Relaxed structures from a DFT study of Al substituting for Cu at the coincidence interface of Al-terminated θ-CuAl2(001) with O-terminated α-quartz SiO2(0001)

They can include metastable forms and reference structures, such as a clean host or a free molecule. Learned potentials proposed many of the starting structures, and made any amorphous part.

A periodic cell (Al61Cu29O60Si25), relaxed in r2SCAN with the first 33 atoms held:
175
Lattice="6.0007 6.0007 0 -12.0015 6.0007 0 0.1169 0.6609 22.6178" pbc="T T T"
Al 0.619 3.66 0.053
Al -5.55 5.508 0.087
Al 3.239 3.536 0.199
Al -7.924 4.222 0.271
Cu -5.971 8.107 0.367
Cu 0.267 1.267 0.821
Al 4.254 6.035 0.824
Al -0.19 6.169 0.822
Cu -5.81 2.96 0.87
Al -7.875 6.956 1.012
Cu -3.74 4.125 1.244
Al -4.161 9.247 1.242
Si 0.973 8.276 19.82
Si -8.948 5.575 20.029
Si -3.844 6.82 20.084
Si -0.735 3.488 20.204
Si -7.188 10.127 20.227
O -0.461 8.734 20.315
O -10.153 6.341 20.795
O -2.442 6.659 20.939
O -5.091 6.608 21.023
O 2.003 7.923 21.016
O -8.457 9.69 21.11
O -2.273 10.514 21.092
O 0.512 3.317 21.195
O -2.027 3.926 21.155
Al -1.923 8.589 21.187
O -5.868 10.186 21.176
Cu -9.641 8.009 22.038
Al -5.25 11.638 22.083
Al -3.192 2.905 22.272
Al -2.028 5.475 22.258
Cu 2.129 6.307 22.436
Cu -2.004 7.804 1.085
Cu -9.869 5.683 1.408
Cu -1.153 3.604 1.736
Cu -4.205 6.751 1.754
Cu 1.933 7.024 1.811
Cu -7.145 9.704 1.953
Al -2.234 5.672 2.851
Al 0.862 4.774 2.973
Al -5.201 4.77 3.09
Al -6.136 7.695 3.104
Al -0.212 7.72 3.109
Al -0.281 1.641 3.152
Al -9.234 8.829 3.198
Al -3.21 2.838 3.256
Al 3.792 5.632 3.339
Al -8.092 5.743 3.294
Al -2.998 8.568 3.329
Al -5.036 10.511 3.389
Cu -7.095 3.732 4.228
Cu -1.123 3.759 4.215
Cu -10.196 6.709 4.17
Cu -4.149 6.686 4.337
Cu 1.827 6.735 4.282
Cu -7.147 9.673 4.424
Al 0.911 2.739 5.441
Al -0.171 5.77 5.421
Al -2.09 1.688 5.479
Al -5.063 2.784 5.458
Al -3.152 4.712 5.465
Al -6.156 5.772 5.481
Al -8.152 7.654 5.526
Al -3.207 10.616 5.519
Al 2.762 4.635 5.638
Al -2.087 7.606 5.584
Al -5.124 8.698 5.582
Al -6.22 11.76 5.562
Cu -1.117 3.762 6.599
Cu -1.117 9.69 6.58
Cu -10.161 6.673 6.699
Cu 1.899 6.734 6.729
Cu -4.147 6.721 6.795
Cu -7.199 9.686 6.859
Al -7.877 5.792 7.667
Al -0.173 7.579 7.73
Al -0.24 1.734 7.799
Al -3.133 2.796 7.796
Al -5.022 4.66 7.833
Al -5.143 10.443 7.845
Al 0.85 4.782 7.883
Al -2.166 5.719 7.929
Al 3.907 5.781 7.993
Al -3.119 8.71 7.962
Al -9.242 8.833 7.998
Al -6.08 7.758 8.075
Cu -0.976 9.579 8.882
Cu -1.173 3.737 8.986
Al -10.13 6.47 9.029
Cu 1.998 6.885 9.225
Cu -4.095 6.781 9.376
Cu -7.205 9.752 9.436
Al -7.942 7.349 10.084
Al -8.492 4.726 10.178
Al -5.925 5.365 10.279
Al 0.58 8.51 10.29
Al 0.699 4.01 10.414
Al -2.107 7.926 10.422
Al -2.418 2.461 10.557
Al -5.596 11.07 10.68
Al -1.723 5.3 10.819
Al 3.358 5.563 10.776
Al -5.538 8.14 10.877
Al -10.437 7.808 11.174
O -5.309 3.952 11.51
O -2.448 9.518 11.591
O 4.139 7.126 11.717
O -4.944 9.71 11.748
O -2.735 3.975 11.752
O -0.165 5.014 11.771
O -8.778 7.595 11.817
O -11.412 6.455 11.979
O 2.351 5.327 12.2
O -6.264 7.636 12.436
Si -4.122 4.157 12.621
Si -3.624 9.551 12.714
Si -0.725 0.864 12.875
Si 0.936 5.437 12.915
Si -7.72 7.839 13.042
O -4.273 5.639 13.216
O 0.473 6.88 13.517
O -3.516 8.154 13.482
O -8.04 9.314 13.615
O -0.452 2.227 13.651
O -3.598 10.805 13.702
O -4.176 3.075 13.81
O 5.05 5.655 13.898
O 0.955 4.376 14.139
O -8.009 6.814 14.247
Si -3.849 6.789 14.268
Si 1.077 7.893 14.634
Si -7.403 10.316 14.694
Si 0.051 3.236 14.813
Si -8.798 5.578 14.882
O -2.507 6.27 14.999
O -5.012 7.104 15.335
O -1.252 3.929 15.436
O -6.179 9.522 15.414
O -7.74 4.537 15.478
O 2.152 7.057 15.491
O -0.059 8.528 15.596
O 3.539 4.77 15.805
O 0.902 2.422 15.897
O -9.857 6.093 15.979
Si -2.004 5.19 16.096
Si -5.673 8.24 16.28
Si 2.705 5.944 16.532
Si -0.873 9.624 16.473
O -3.284 4.516 16.8
Si -10.494 7.29 16.873
O -1.01 5.998 17.073
O -6.868 7.482 17.061
O -5.856 4.577 17.287
O 1.486 5.171 17.272
O -4.549 8.799 17.295
O 3.682 6.768 17.51
O -1.925 8.923 17.498
O -11.688 6.672 17.763
O -9.344 7.967 17.793
Si -4.388 4.643 17.96
Si 0.205 5.716 18.11
Si -3.335 9.223 18.237
Si -7.821 7.797 18.34
Si 4.906 6.802 18.558
O -4.057 6.06 18.682
O -3.454 10.752 18.717
O 0.747 7.048 18.798
O -4.253 3.453 19.009
O -7.137 9.114 18.963
O -0.39 4.673 19.168
O -1.131 2.189 19.362
O -7.847 6.628 19.463
O 4.689 5.618 19.61
O -3.406 8.389 19.67

A periodic cell (Al61Cu29O60Si25), relaxed in r2SCAN with the first 33 atoms held:
175
Lattice="6.0007 6.0007 0 -12.0015 6.0007 0 0.1169 0.6609 22.6178" pbc="T T T"
Al 0.619 3.66 0.053
Al -5.55 5.508 0.087
Al 3.239 3.536 0.199
Al -7.924 4.222 0.271
Cu -5.971 8.107 0.367
Cu 0.267 1.267 0.821
Al 4.254 6.035 0.824
Al -0.19 6.169 0.822
Cu -5.81 2.96 0.87
Al -7.875 6.956 1.012
Cu -3.74 4.125 1.244
Al -4.161 9.247 1.242
Si 0.973 8.276 19.82
Si -8.948 5.575 20.029
Si -3.844 6.82 20.084
Si -0.735 3.488 20.204
Si -7.188 10.127 20.227
O -0.461 8.734 20.315
O -10.153 6.341 20.795
O -2.442 6.659 20.939
O -5.091 6.608 21.023
O 2.003 7.923 21.016
O -8.457 9.69 21.11
O -2.273 10.514 21.092
O 0.512 3.317 21.195
O -2.027 3.926 21.155
Al -1.923 8.589 21.187
O -5.868 10.186 21.176
Cu -9.641 8.009 22.038
Al -5.25 11.638 22.083
Al -3.192 2.905 22.272
Al -2.028 5.475 22.258
Cu 2.129 6.307 22.436
Cu -2.003 7.809 1.084
Cu -9.867 5.681 1.412
Cu -1.142 3.59 1.744
Cu -4.196 6.75 1.757
Cu 1.936 7.036 1.805
Cu -7.149 9.694 1.958
Al -2.222 5.659 2.852
Al 0.863 4.784 2.97
Al -5.179 4.772 3.104
Al -6.128 7.689 3.111
Al -0.198 7.719 3.111
Al -0.262 1.637 3.159
Al 2.762 2.84 3.212
Al -3.187 2.836 3.259
Al 3.81 5.63 3.344
Al -8.07 5.737 3.292
Al -2.979 8.573 3.33
Al -5.033 10.502 3.389
Cu -7.072 3.729 4.242
Cu -1.1 3.74 4.236
Cu -10.178 6.701 4.155
Cu -4.129 6.694 4.339
Cu 1.84 6.736 4.274
Cu -7.135 9.67 4.436
Al -0.136 5.727 5.416
Al -2.064 1.676 5.491
Al 0.926 2.704 5.479
Al -5.035 2.786 5.478
Al -3.11 4.715 5.463
Al -6.139 5.783 5.506
Al -8.143 7.662 5.508
Al -3.193 10.622 5.51
Al 2.786 4.608 5.635
Al -2.044 7.599 5.595
Al -5.122 8.724 5.605
Al -6.201 11.76 5.553
Cu -1.09 3.717 6.629
Cu -1.102 9.702 6.595
Cu -10.144 6.665 6.676
Cu 1.949 6.698 6.716
Cu -4.106 6.749 6.781
Cu -7.189 9.687 6.886
Al -7.955 5.887 7.644
Al -0.121 7.427 7.699
Al -3.127 2.775 7.796
Al -4.894 4.752 7.842
Al 0.903 4.702 7.873
Al -3.248 8.737 7.935
Al -5.157 10.63 7.891
Al -0.05 1.677 7.988
Al -2.15 5.694 7.962
Al 3.947 5.808 7.993
Al -9.246 8.693 8.03
Al -6.061 7.785 8.089
Al -0.942 9.555 8.829
Cu -1.164 3.688 9.001
Cu -10.027 6.427 9.1
Cu 1.972 6.864 9.223
Cu -4.092 6.782 9.419
Cu -7.213 9.775 9.437
Al -7.961 7.358 10.066
Al -8.587 4.796 10.162
Al -5.929 5.386 10.336
Al 0.703 4.048 10.439
Al -2.176 7.923 10.491
Al 0.485 8.28 10.508
Al -2.466 2.426 10.55
Al -5.551 11.142 10.603
Al -1.766 5.241 10.802
Al 3.339 5.539 10.773
Al -5.583 8.194 10.874
Al -10.437 7.793 11.032
O -5.364 3.914 11.536
O -2.497 9.574 11.565
O -2.783 3.945 11.74
O 4.104 7.107 11.719
O -4.978 9.758 11.731
O -0.216 5.016 11.793
O -8.799 7.617 11.788
O -11.432 6.497 11.911
O 2.302 5.308 12.181
O -6.288 7.673 12.435
Si -4.159 4.146 12.621
Si -3.666 9.576 12.702
Si -0.725 0.868 12.846
Si 0.902 5.436 12.925
Si -7.756 7.858 13.023
O -4.288 5.64 13.198
O -3.532 8.157 13.435
O 0.464 6.889 13.521
O -0.465 2.224 13.64
O -8.076 9.324 13.618
O -3.634 10.805 13.718
O -4.193 3.086 13.829
O 5.075 5.644 13.859
O 0.931 4.383 14.152
O -8.035 6.814 14.217
Si -3.86 6.798 14.243
Si 1.062 7.9 14.647
Si -7.406 10.327 14.675
Si 0.028 3.231 14.808
Si -8.814 5.587 14.878
O -2.518 6.278 14.98
O -5.016 7.121 15.316
O -1.282 3.924 15.42
O -6.187 9.528 15.399
O -7.747 4.552 15.472
O 2.137 7.069 15.503
O -0.079 8.532 15.601
O 3.548 4.803 15.788
O 0.877 2.424 15.898
O -9.861 6.105 15.983
Si -2.018 5.195 16.08
Si -5.682 8.249 16.267
Si 2.702 5.954 16.534
Si -0.888 9.636 16.473
O -3.302 4.532 16.788
Si -10.503 7.3 16.875
O -6.879 7.49 17.048
O -1.011 5.99 17.057
O -5.87 4.583 17.291
O 1.488 5.171 17.273
O -4.563 8.804 17.291
O 3.676 6.776 17.516
O -1.941 8.931 17.493
O -11.691 6.676 17.767
O -9.351 7.981 17.791
Si -4.397 4.646 17.957
Si 0.2 5.715 18.104
Si -3.349 9.226 18.236
Si -7.827 7.801 18.333
Si 4.902 6.803 18.562
O -4.06 6.059 18.684
O -3.466 10.752 18.721
O 0.737 7.046 18.797
O -4.256 3.45 19
O -7.138 9.113 18.963
O -0.395 4.67 19.161
O -1.134 2.187 19.368
O -7.852 6.627 19.451
O 4.686 5.617 19.61
O -3.411 8.388 19.667

A periodic cell (Al60Cu30O60Si25), relaxed in r2SCAN with the first 33 atoms held:
175
Lattice="6.0007 6.0007 0 -12.0015 6.0007 0 0.1169 0.6609 22.6178" pbc="T T T"
Al 0.619 3.66 0.053
Al -5.55 5.508 0.087
Al 3.239 3.536 0.199
Al -7.924 4.222 0.271
Cu -5.971 8.107 0.367
Cu 0.267 1.267 0.821
Al 4.254 6.035 0.824
Al -0.19 6.169 0.822
Cu -5.81 2.96 0.87
Al -7.875 6.956 1.012
Cu -3.74 4.125 1.244
Al -4.161 9.247 1.242
Si 0.973 8.276 19.82
Si -8.948 5.575 20.029
Si -3.844 6.82 20.084
Si -0.735 3.488 20.204
Si -7.188 10.127 20.227
O -0.461 8.734 20.315
O -10.153 6.341 20.795
O -2.442 6.659 20.939
O -5.091 6.608 21.023
O 2.003 7.923 21.016
O -8.457 9.69 21.11
O -2.273 10.514 21.092
O 0.512 3.317 21.195
O -2.027 3.926 21.155
Al -1.923 8.589 21.187
O -5.868 10.186 21.176
Cu -9.641 8.009 22.038
Al -5.25 11.638 22.083
Al -3.192 2.905 22.272
Al -2.028 5.475 22.258
Cu 2.129 6.307 22.436
Cu -2.005 7.806 1.084
Cu -9.87 5.681 1.411
Cu -1.143 3.591 1.747
Cu -4.199 6.748 1.761
Cu 1.936 7.027 1.811
Cu -7.159 9.69 1.964
Al -2.228 5.656 2.861
Al 0.854 4.78 2.982
Al -5.19 4.764 3.098
Al -6.131 7.688 3.113
Al -0.205 7.706 3.111
Al -0.262 1.634 3.163
Al 2.757 2.838 3.227
Al -3.192 2.83 3.261
Al 3.807 5.629 3.349
Al -8.077 5.739 3.292
Al -3.002 8.559 3.334
Al -5.042 10.5 3.39
Cu -7.086 3.718 4.223
Cu -1.106 3.735 4.239
Cu -10.183 6.694 4.168
Cu -4.143 6.677 4.346
Cu 1.834 6.728 4.285
Cu -7.139 9.667 4.44
Al -0.149 5.736 5.444
Al -2.073 1.669 5.498
Al 0.927 2.7 5.488
Al -5.053 2.778 5.463
Al -3.131 4.698 5.475
Al -6.157 5.763 5.491
Al -8.142 7.656 5.528
Al -3.193 10.609 5.506
Al 2.774 4.618 5.648
Al -2.067 7.58 5.579
Al -5.117 8.708 5.616
Al -6.207 11.756 5.566
Cu -1.088 3.711 6.626
Cu -1.114 9.686 6.576
Cu -10.137 6.652 6.684
Cu 1.911 6.716 6.734
Cu -4.139 6.707 6.796
Cu -7.193 9.687 6.886
Al -7.938 5.802 7.665
Al -0.17 7.564 7.729
Al -3.117 2.786 7.796
Al -5.029 4.655 7.838
Al 0.892 4.734 7.89
Al -2.159 5.696 7.937
Al -3.13 8.706 7.931
Al -5.131 10.588 7.88
Al -0.049 1.681 7.995
Al 3.946 5.806 7.988
Al -9.242 8.675 8.042
Al -6.085 7.765 8.077
Cu -0.99 9.569 8.872
Cu -1.156 3.718 8.998
Cu -10.028 6.392 9.099
Cu 1.997 6.885 9.22
Cu -4.112 6.784 9.368
Cu -7.211 9.749 9.432
Al -8.575 4.706 10.108
Al -7.961 7.3 10.076
Al -5.967 5.368 10.268
Al 0.571 8.518 10.284
Al 0.706 4.017 10.443
Al -2.118 7.927 10.41
Al -2.431 2.457 10.559
Al -5.548 11.116 10.604
Al -1.732 5.293 10.816
Al 3.351 5.552 10.772
Al -5.575 8.163 10.868
Al -10.426 7.765 11.032
O -5.334 3.963 11.505
O -2.479 9.537 11.553
O -2.758 3.975 11.741
O 4.121 7.122 11.715
O -4.961 9.736 11.719
O -0.185 5.013 11.786
O -8.792 7.591 11.789
O -11.426 6.475 11.909
O 2.327 5.323 12.185
O -6.282 7.662 12.432
Si -4.144 4.168 12.611
Si -3.646 9.565 12.69
Si -0.713 0.867 12.845
Si 0.923 5.442 12.922
Si -7.748 7.851 13.021
O -4.281 5.653 13.203
O 0.468 6.888 13.518
O -3.526 8.165 13.455
O -0.441 2.222 13.636
O -8.066 9.324 13.603
O -3.609 10.811 13.688
O -4.196 3.091 13.803
O 5.076 5.646 13.859
O 0.949 4.384 14.147
O -8.028 6.823 14.228
Si -3.854 6.804 14.253
Si 1.067 7.907 14.633
Si -7.406 10.325 14.669
Si 0.041 3.236 14.803
Si -8.812 5.587 14.868
O -2.513 6.281 14.988
O -5.012 7.117 15.325
O -1.271 3.93 15.409
O -6.191 9.525 15.398
O -7.75 4.553 15.473
O 2.146 7.081 15.493
O -0.073 8.539 15.591
O 3.545 4.803 15.779
O 0.881 2.43 15.902
O -9.871 6.101 15.966
Si -2.013 5.193 16.081
Si -5.681 8.249 16.269
Si 2.704 5.96 16.523
Si -0.885 9.636 16.468
O -3.294 4.524 16.789
Si -10.503 7.294 16.868
O -1.012 5.989 17.063
O -6.874 7.487 17.053
O -5.865 4.582 17.287
O 1.488 5.179 17.262
O -4.563 8.809 17.292
O 3.678 6.775 17.512
O -1.937 8.931 17.49
O -11.691 6.673 17.763
O -9.348 7.969 17.787
Si -4.394 4.644 17.955
Si 0.203 5.715 18.103
Si -3.345 9.226 18.233
Si -7.826 7.798 18.334
Si 4.903 6.803 18.558
O -4.058 6.057 18.684
O -3.461 10.753 18.72
O 0.74 7.044 18.801
O -4.256 3.45 19.001
O -7.14 9.113 18.963
O -0.388 4.668 19.161
O -1.133 2.186 19.367
O -7.85 6.628 19.456
O 4.687 5.617 19.609
O -3.409 8.388 19.666

A slab (Al61Cu29O60Si25, net moment 1.7 μB), relaxed in r2SCAN with the first 33 atoms held:
175
Lattice="6.0007 6.0007 0 -12.0015 6.0007 0 0 0 34.44" pbc="T T F"
Si 0.973 8.276 14.96
Si -8.948 5.575 15.169
Si -3.844 6.82 15.224
Si -0.735 3.488 15.343
Si -7.188 10.127 15.366
O -0.461 8.734 15.455
O -10.153 6.341 15.935
O -2.442 6.659 16.078
O 3.544 3.689 16.25
O -8.274 4.513 16.232
O -5.091 6.608 16.162
O 2.003 7.923 16.155
O 0.512 3.317 16.334
O -2.027 3.926 16.295
Al -1.923 8.589 16.326
O -5.868 10.186 16.315
Al -11.251 5.637 17.222
Cu -9.641 8.009 17.177
Al -3.192 2.905 17.411
Al -2.028 5.475 17.397
Cu 2.129 6.307 17.576
Al 0.736 4.32 17.81
Al -5.433 6.169 17.845
Al 3.356 4.197 17.956
Al -7.807 4.883 18.028
Cu -5.854 8.768 18.124
Cu 0.384 1.928 18.578
Cu -5.693 3.621 18.627
Al 4.371 6.695 18.581
Al -0.073 6.829 18.58
Al -7.758 7.617 18.769
Cu -3.624 4.786 19.001
Al -4.044 9.908 18.999
O -8.611 7.804 6.535
O -3.508 9.716 6.498
O -0.244 0.696 6.58
O -3.257 3.976 6.572
O 1.543 5.705 6.678
O -10.894 6.527 7.423
O -6.27 7.83 7.604
O -2.165 4.126 7.752
O 2.667 5.832 7.826
Si -4.078 9.254 7.903
Si -7.912 7.77 7.985
Si -3.747 4.032 8.113
O -5.755 9.1 8.08
Si -0.337 0.583 8.19
Si 1.138 5.422 8.218
O -3.461 7.806 8.328
O -4.453 5.331 8.737
O -4.347 2.749 8.838
O 0.852 3.964 8.79
O -8.239 6.422 8.814
O 5.201 5.304 8.987
O -8.242 9.001 8.992
O -0.692 1.847 9.107
O 0.288 6.514 9.058
O -3.822 10.296 9.143
Si -3.897 6.705 9.399
Si -0.032 3.114 9.839
Si -7.515 10.153 9.837
Si -8.954 5.438 9.856
Si 0.896 7.782 9.875
O -2.596 6.332 10.29
O -1.212 4.041 10.408
O -5.058 7.265 10.375
O -7.796 4.747 10.749
O 3.325 4.901 10.689
O -0.261 8.588 10.651
O -9.933 6.253 10.876
O 1.953 7.189 10.94
O -6.461 9.519 10.896
O 0.881 2.592 11.073
Si -1.94 5.211 11.225
Si -5.688 8.237 11.475
Si -6.909 3.725 11.588
Si 2.693 5.967 11.694
Si -10.466 7.372 11.903
O -3.107 4.445 12.046
O -0.886 5.976 12.183
O -5.741 4.555 12.347
O -6.724 7.332 12.339
O -4.512 8.784 12.452
O 1.604 5.119 12.567
O 3.804 6.693 12.607
O -1.878 9.014 12.703
O -9.252 7.947 12.83
O 0.415 0.739 12.905
Si -4.314 4.62 13.085
Si 0.266 5.69 13.271
Si -3.318 9.238 13.383
Si -7.78 7.762 13.475
Si -1.006 0.797 13.673
O -4.026 6.045 13.836
O -9.487 4.76 13.883
O 0.762 7.033 13.977
O -7.145 9.104 14.12
O -4.252 3.468 14.193
O -0.4 4.7 14.351
O -1.113 2.176 14.515
O -7.861 6.65 14.662
O 4.766 5.63 14.765
O -3.393 8.397 14.838
Cu -1.884 8.478 18.876
Cu -9.75 6.345 19.194
Cu -1.045 4.283 19.508
Cu -4.094 7.397 19.545
Cu 2.029 7.706 19.579
Cu -7.017 10.354 19.689
Al -2.117 6.334 20.635
Al 0.943 5.444 20.75
Al -0.208 2.291 20.883
Al 2.861 3.508 20.907
Al -5.14 5.412 20.885
Al -6.025 8.326 20.855
Al -0.117 8.426 20.887
Al -3.124 3.516 21.029
Al -7.95 6.347 21.074
Al 3.894 6.301 21.058
Al -2.869 9.224 21.123
Al -4.884 11.155 21.144
Cu -10.081 7.377 21.86
Cu -1.032 4.405 21.987
Cu 1.907 7.406 22.024
Cu -4.051 7.325 22.102
Cu -7.013 10.318 22.101
Cu -7.006 4.371 22.19
Al 1.012 3.384 23.146
Al -0.096 0.425 23.222
Al -2.006 2.32 23.221
Al -3.074 5.326 23.226
Al -0.093 6.416 23.196
Al -8.035 8.29 23.205
Al -5 3.432 23.327
Al -9.068 5.298 23.349
Al 2.869 5.277 23.284
Al -4.975 9.374 23.312
Al -6.083 6.396 23.363
Al -1.968 8.315 23.436
Cu -1.015 4.349 24.382
Cu 1.973 7.344 24.421
Cu -10.067 7.359 24.394
Cu -4.041 7.342 24.518
Cu -7.051 10.339 24.462
Cu -7.03 4.359 24.707
Al -0.094 2.302 25.558
Al -3.056 3.398 25.582
Al 2.881 3.384 25.585
Al 1.021 5.295 25.565
Al -1.956 6.367 25.583
Al 4.025 6.402 25.601
Al -6.111 8.316 25.642
Al -5.024 11.323 25.608
Al -8.055 6.478 25.699
Al -0.021 8.233 25.71
Al -4.937 5.319 25.758
Al -3.151 9.388 25.769
Cu -1.01 4.332 26.819
Cu 2.028 7.308 26.873
Cu -10.104 7.387 26.884
Cu -7.072 10.367 26.883
Cu -4.026 7.352 26.985
Al -7.036 4.352 27.274
Al 2.877 5.245 27.844
Al -0.146 0.412 27.885
Al -1.933 2.304 27.863
Al -4.673 3.334 27.949
Al 0.998 3.428 27.851
Al -9.404 5.349 27.947
Al -2.997 5.276 27.895
Al -1.832 7.9 27.897
Al -8.14 8.427 27.941
Al -5.08 9.398 27.946
Al 0.125 6.19 27.985
Al -6.168 6.753 27.953

A slab (Al61Cu29O60Si25, net moment 1.7 μB), relaxed in r2SCAN with the first 33 atoms held:
175
Lattice="6.0007 6.0007 0 -12.0015 6.0007 0 0 0 34.44" pbc="T T F"
Si 0.973 8.276 14.96
Si -8.948 5.575 15.169
Si -3.844 6.82 15.224
Si -0.735 3.488 15.343
Si -7.188 10.127 15.366
O -0.461 8.734 15.455
O -10.153 6.341 15.935
O -2.442 6.659 16.078
O 3.544 3.689 16.25
O -8.274 4.513 16.232
O -5.091 6.608 16.162
O 2.003 7.923 16.155
O 0.512 3.317 16.334
O -2.027 3.926 16.295
Al -1.923 8.589 16.326
O -5.868 10.186 16.315
Al -11.251 5.637 17.222
Cu -9.641 8.009 17.177
Al -3.192 2.905 17.411
Al -2.028 5.475 17.397
Cu 2.129 6.307 17.576
Al 0.736 4.32 17.81
Al -5.433 6.169 17.845
Al 3.356 4.197 17.956
Al -7.807 4.883 18.028
Cu -5.854 8.768 18.124
Cu 0.384 1.928 18.578
Cu -5.693 3.621 18.627
Al 4.371 6.695 18.581
Al -0.073 6.829 18.58
Al -7.758 7.617 18.769
Cu -3.624 4.786 19.001
Al -4.044 9.908 18.999
O -8.611 7.802 6.536
O -3.503 9.715 6.499
O -0.249 0.679 6.574
O -3.266 3.973 6.568
O 1.548 5.706 6.675
O -10.896 6.512 7.412
O -6.268 7.834 7.603
O -2.166 4.127 7.741
O 2.671 5.835 7.823
Si -4.075 9.255 7.904
Si -7.908 7.77 7.985
Si -3.746 4.032 8.112
O -5.752 9.103 8.08
Si -0.336 0.578 8.185
Si 1.142 5.426 8.215
O -3.459 7.806 8.329
O -4.45 5.332 8.736
O -4.337 2.75 8.847
O 0.857 3.969 8.791
O -8.236 6.422 8.813
O 5.199 5.307 8.992
O -8.24 9.001 8.992
O -0.683 1.849 9.095
O 0.29 6.519 9.052
O -3.819 10.296 9.144
Si -3.895 6.705 9.399
Si -0.029 3.115 9.835
Si -7.514 10.152 9.839
Si -8.952 5.439 9.856
Si 0.897 7.782 9.876
O -2.595 6.331 10.292
O -1.214 4.039 10.4
O -5.058 7.264 10.375
O -0.261 8.588 10.649
O 3.325 4.896 10.692
O -7.794 4.75 10.751
O -9.932 6.255 10.874
O 1.948 7.182 10.943
O -6.459 9.518 10.896
O 0.88 2.594 11.071
Si -1.937 5.208 11.223
Si -5.686 8.236 11.476
Si -6.907 3.725 11.588
Si 2.694 5.964 11.698
Si -10.465 7.374 11.902
O -3.102 4.443 12.048
O -0.879 5.97 12.178
O -5.736 4.554 12.345
O -6.722 7.332 12.34
O -4.51 8.784 12.451
O 1.61 5.115 12.576
O 3.807 6.694 12.605
O -1.876 9.015 12.703
O -9.251 7.948 12.828
O 0.417 0.741 12.904
Si -4.311 4.619 13.086
Si 0.269 5.689 13.272
Si -3.317 9.238 13.383
Si -7.779 7.763 13.474
Si -1.004 0.797 13.672
O -4.025 6.045 13.836
O -9.486 4.76 13.883
O 0.761 7.035 13.976
O -7.144 9.104 14.12
O -4.252 3.468 14.194
O -0.401 4.702 14.353
O -1.113 2.176 14.515
O -7.862 6.651 14.662
O 4.766 5.63 14.764
O -3.392 8.397 14.838
Cu -1.89 8.474 18.865
Cu -9.759 6.344 19.19
Cu -1.028 4.246 19.511
Cu -4.097 7.402 19.54
Cu 2.039 7.695 19.579
Cu -7.036 10.336 19.73
Al -2.107 6.311 20.616
Al 0.969 5.408 20.737
Al -0.176 2.257 20.904
Al -5.117 5.404 20.856
Al -6.028 8.333 20.877
Al -0.116 8.374 20.873
Al -3.105 3.5 21.024
Al 2.894 3.479 20.968
Al 3.919 6.265 21.09
Al -7.97 6.368 21.063
Al -2.896 9.232 21.106
Al -4.924 11.156 21.155
Cu -10.078 7.353 21.92
Cu -1.004 4.365 21.987
Cu 1.933 7.379 22.018
Cu -6.995 4.366 22.072
Cu -4.044 7.32 22.078
Cu -7.013 10.303 22.208
Al -1.983 2.291 23.233
Al -4.979 3.419 23.248
Al 1.034 3.373 23.185
Al -3.04 5.325 23.199
Al -0.063 6.38 23.174
Al -0.085 0.375 23.323
Al -9.079 5.279 23.299
Al -6.08 6.404 23.286
Al -1.945 8.25 23.337
Al -8.034 8.291 23.289
Al 2.917 5.253 23.37
Al -4.993 9.355 23.365
Cu -1.018 4.344 24.383
Cu -10.049 7.329 24.446
Cu 1.964 7.346 24.421
Cu -7.013 4.334 24.483
Cu -4.021 7.313 24.479
Cu -7.027 10.311 24.689
Al -0.091 2.295 25.565
Al -3.071 3.39 25.568
Al -4.958 5.26 25.622
Al 0.997 5.297 25.584
Al -7.979 6.384 25.617
Al -1.952 6.371 25.599
Al -0.074 8.273 25.619
Al -3.054 9.375 25.648
Al 2.861 3.337 25.718
Al 3.969 6.432 25.705
Al -4.935 11.304 25.727
Al -6.032 8.223 25.751
Cu -1.039 4.331 26.817
Cu -7 4.305 26.907
Cu -10.054 7.325 26.939
Cu -3.984 7.285 26.928
Cu 1.933 7.358 26.88
Al -7.027 10.324 27.256
Al -0.171 0.718 27.917
Al -2.118 2.436 27.939
Al -4.926 3.423 27.858
Al 0.917 3.362 27.909
Al -3.056 5.226 27.86
Al -8.993 5.305 27.939
Al 2.604 5.302 27.931
Al -6.002 6.287 27.935
Al -0.095 6.34 27.899
Al -1.894 8.216 27.878
Al -7.971 7.971 27.96
Al -4.659 9.353 27.967
